Relaxed structures: Fm-3m Ag(111) on Fm-3m Pd(111)

1 cell of Ag(111) on 1 of Pd(111), with [01-1] along [10-1]; the film is strained by −4.5% and −4.5% in the plane and +3.8% along its normal. The learned potential PET-MAD placed the film on the substrate, for up to three pairs of terminations. DFT then relaxed up to 6 Å on each side of the interface, with the rest of the substrate held and the rest of the film rigid, and the same atoms of each slab alone.

The interface (Ag5Pd6), relaxed in r2SCAN+rVV10:
11
Lattice="2.7557 0 0 -1.3779 2.3866 0 0 0 38.4" pbc="T T F"
Pd 1.381 0.795 7.555
Pd 0.001 1.588 9.81
Pd 0 0 12.037
Pd 1.371 0.801 14.273
Pd -0.008 1.599 16.519
Pd -1.371 2.386 18.779
Ag 1.384 0.791 21.093
Ag 0.013 1.563 23.525
Ag 1.396 2.346 25.959
Ag 1.401 0.754 28.391
Ag 0.022 1.551 30.855

The strained slab of Fm-3m Ag(111) alone (Ag5), relaxed in r2SCAN+rVV10:
5
Lattice="2.7557 0 0 -1.3779 2.3866 0 0 0 23.04" pbc="T T F"
Ag 1.391 0.746 6.623
Ag 0.013 1.542 9.087
Ag 1.39 2.34 11.52
Ag 1.395 0.748 13.953
Ag 0.016 1.544 16.417
